Relaxed structures from a DFT study of the bcc Ta(110) / fcc Cu(111) junction

They can include metastable forms and reference structures, such as a clean host or a free molecule. Learned potentials proposed many of the starting structures, and made any amorphous part.

The stack (Cu67Ta50), relaxed in r2SCAN under constraints:
117
Lattice="8.6723 0 0 -2.3668 8.9219 0 0 0 34" pbc="T T F"
Ta 1.616 0.446 6.5
Ta 4.848 1.338 6.5
Ta -0.592 2.23 6.5
Ta 2.641 3.123 6.5
Ta 5.873 4.015 6.5
Ta 0.433 4.907 6.5
Ta 3.665 5.799 6.5
Ta -1.775 6.691 6.5
Ta 1.457 7.584 6.5
Ta 4.689 8.476 6.5
Ta 0 0 8.833
Ta 3.232 0.892 8.833
Ta 6.465 1.784 8.833
Ta 1.024 2.677 8.833
Ta 4.257 3.569 8.833
Ta -1.183 4.461 8.833
Ta 2.049 5.353 8.833
Ta 5.281 6.245 8.833
Ta -0.159 7.138 8.833
Ta 3.073 8.03 8.833
Ta 2.641 3.111 11.147
Ta 5.871 4.009 11.14
Ta 0.433 4.905 11.137
Ta 1.607 0.439 11.173
Ta 4.851 1.325 11.156
Ta 8.078 2.224 11.16
Ta 3.665 5.805 11.151
Ta -1.774 6.69 11.162
Ta 1.454 7.587 11.158
Ta 4.697 8.473 11.17
Ta 3.207 0.869 13.512
Ta 6.467 1.769 13.481
Ta 1.021 2.666 13.472
Ta 4.262 3.555 13.458
Ta 7.483 4.451 13.47
Ta 2.049 5.35 13.454
Ta 5.286 6.24 13.481
Ta -0.165 7.131 13.489
Ta 3.094 8.029 13.518
Ta 6.306 8.914 13.553
Ta 4.861 1.301 15.735
Ta 2.669 3.101 15.705
Ta 0.479 4.875 15.736
Ta 3.641 5.812 15.722
Ta 8.048 2.272 15.768
Ta 5.82 4.012 15.769
Ta -1.746 6.614 15.775
Ta 1.428 7.578 15.764
Ta 1.565 0.437 15.906
Ta 4.75 8.464 15.897
Cu 1.208 2.808 17.843
Cu 4.055 3.733 17.843
Cu -1.084 4.29 17.822
Cu 2.142 5.271 17.82
Cu 5.151 6.068 17.838
Cu 3.383 1.119 17.864
Cu 5.997 2.249 17.901
Cu 0.097 6.626 17.864
Cu 2.928 7.96 17.852
Cu -1.913 7.938 18.023
Cu 8.085 1.094 18.065
Cu 4.331 0.053 19.926
Cu 2.044 1.366 19.902
Cu 4.265 2.518 19.926
Cu -0.14 2.656 19.936
Cu 2.103 3.873 19.907
Cu 6.336 3.863 19.897
Cu -0.054 5.157 19.908
Cu 4.185 5.155 19.917
Cu 6.441 6.376 19.934
Cu 2.022 6.508 19.892
Cu 4.259 7.656 19.879
Cu 6.479 1.24 20.02
Cu -0.183 7.773 19.957
Cu 0.005 0.043 20.143
Cu 2.854 0.098 22.002
Cu 4.99 1.349 22.028
Cu 0.659 1.383 22.048
Cu 2.799 2.633 21.999
Cu 7.124 2.628 22.018
Cu 0.615 3.903 22.001
Cu 4.929 3.897 21.998
Cu 7.098 5.144 21.997
Cu 2.74 5.185 21.994
Cu 4.902 6.431 21.996
Cu 0.561 6.454 21.998
Cu 2.703 7.725 21.989
Cu 7.186 0.055 22.067
Cu -1.626 7.691 22.06
Cu 1.399 0.1 24.071
Cu 5.735 0.1 24.071
Cu 3.539 1.375 24.071
Cu 7.875 1.375 24.071
Cu 1.342 2.649 24.071
Cu 5.678 2.649 24.071
Cu -0.854 3.924 24.071
Cu 3.482 3.924 24.071
Cu 1.285 5.198 24.071
Cu 5.621 5.198 24.071
Cu -0.911 6.473 24.071
Cu 3.425 6.473 24.071
Cu 1.228 7.747 24.071
Cu 5.565 7.747 24.071
Cu 4.267 0.126 26.136
Cu 8.603 0.126 26.136
Cu 2.07 1.401 26.136
Cu 6.407 1.401 26.136
Cu -0.126 2.675 26.136
Cu 4.21 2.675 26.136
Cu 2.014 3.95 26.136
Cu 6.35 3.95 26.136
Cu -0.183 5.224 26.136
Cu 4.153 5.224 26.136
Cu 1.957 6.499 26.136
Cu 6.293 6.499 26.136
Cu -0.24 7.774 26.136
Cu 4.097 7.774 26.136

One of the parted halves (Ta50), relaxed in r2SCAN with the first 20 atoms held:
50
Lattice="8.6723 0 0 -2.3668 8.9219 0 0 0 34" pbc="T T F"
Ta 1.616 0.446 6.5
Ta 4.848 1.338 6.5
Ta -0.592 2.23 6.5
Ta 2.641 3.123 6.5
Ta 5.873 4.015 6.5
Ta 0.433 4.907 6.5
Ta 3.665 5.799 6.5
Ta -1.775 6.691 6.5
Ta 1.457 7.584 6.5
Ta 4.689 8.476 6.5
Ta 0 0 8.833
Ta 3.232 0.892 8.833
Ta 6.465 1.784 8.833
Ta 1.024 2.677 8.833
Ta 4.257 3.569 8.833
Ta -1.183 4.461 8.833
Ta 2.049 5.353 8.833
Ta 5.281 6.245 8.833
Ta -0.159 7.138 8.833
Ta 3.073 8.03 8.833
Ta 1.616 0.446 11.147
Ta 4.849 1.338 11.147
Ta 8.08 2.23 11.147
Ta 2.641 3.122 11.147
Ta 5.873 4.015 11.147
Ta 0.433 4.907 11.147
Ta 3.664 5.799 11.147
Ta -1.774 6.692 11.147
Ta 1.457 7.583 11.148
Ta 4.69 8.476 11.147
Ta 0 0 13.481
Ta 3.233 0.892 13.481
Ta 6.464 1.784 13.481
Ta 1.024 2.676 13.481
Ta 4.257 3.569 13.481
Ta -1.183 4.46 13.481
Ta 2.048 5.353 13.481
Ta 5.282 6.245 13.481
Ta -0.159 7.138 13.481
Ta 3.073 8.029 13.481
Ta 1.618 0.447 15.707
Ta 4.849 1.338 15.708
Ta 8.079 2.23 15.707
Ta 2.641 3.123 15.707
Ta 5.874 4.015 15.707
Ta 0.432 4.907 15.707
Ta 3.665 5.8 15.706
Ta -1.774 6.692 15.708
Ta 1.456 7.584 15.708
Ta 4.689 8.475 15.707

One of the parted halves (Cu70), relaxed in r2SCAN with the first 28 atoms held:
70
Lattice="8.6723 0 0 -2.3668 8.9219 0 0 0 34" pbc="T T F"
Cu 1.668 0.97 24.314
Cu 6.004 0.97 24.314
Cu -0.529 2.244 24.314
Cu 3.807 2.244 24.314
Cu 1.611 3.519 24.314
Cu 5.947 3.519 24.314
Cu -0.586 4.794 24.314
Cu 3.751 4.794 24.314
Cu 1.554 6.068 24.314
Cu 5.89 6.068 24.314
Cu -0.642 7.343 24.314
Cu 3.694 7.343 24.314
Cu 1.497 8.617 24.314
Cu 5.834 8.617 24.314
Cu 0.2 0.996 26.379
Cu 4.536 0.996 26.379
Cu 2.339 2.271 26.379
Cu 6.676 2.271 26.379
Cu 0.143 3.545 26.379
Cu 4.479 3.545 26.379
Cu 2.283 4.82 26.379
Cu 6.619 4.82 26.379
Cu 0.086 6.094 26.379
Cu 4.422 6.094 26.379
Cu 2.226 7.369 26.379
Cu 6.562 7.369 26.379
Cu 0.029 8.643 26.379
Cu 4.365 8.643 26.379
Cu 1.744 0.898 18.154
Cu 6.081 0.898 18.154
Cu -0.452 2.174 18.154
Cu 3.885 2.172 18.153
Cu 1.688 3.448 18.154
Cu 6.024 3.447 18.153
Cu -0.51 4.722 18.154
Cu 3.827 4.722 18.153
Cu 1.629 5.996 18.155
Cu 5.967 5.997 18.153
Cu -0.567 7.271 18.155
Cu 3.769 7.271 18.155
Cu 1.573 8.546 18.155
Cu 5.909 8.545 18.153
Cu 0.273 0.918 20.197
Cu 4.61 0.918 20.197
Cu 2.413 2.192 20.197
Cu 6.749 2.192 20.197
Cu 0.216 3.467 20.197
Cu 4.553 3.467 20.197
Cu 2.356 4.741 20.198
Cu 6.692 4.742 20.198
Cu 0.159 6.016 20.198
Cu 4.496 6.015 20.197
Cu 2.299 7.29 20.198
Cu 6.635 7.291 20.198
Cu 0.102 8.565 20.198
Cu 4.439 8.565 20.198
Cu 3.138 0.944 22.256
Cu 7.474 0.944 22.256
Cu 0.941 2.218 22.256
Cu 5.278 2.219 22.256
Cu 3.081 3.493 22.256
Cu 7.418 3.493 22.256
Cu 0.885 4.768 22.256
Cu 5.221 4.767 22.256
Cu -1.312 6.042 22.256
Cu 3.025 6.042 22.256
Cu 0.828 7.317 22.256
Cu 5.164 7.316 22.256
Cu -1.369 8.591 22.256
Cu 2.968 8.591 22.256
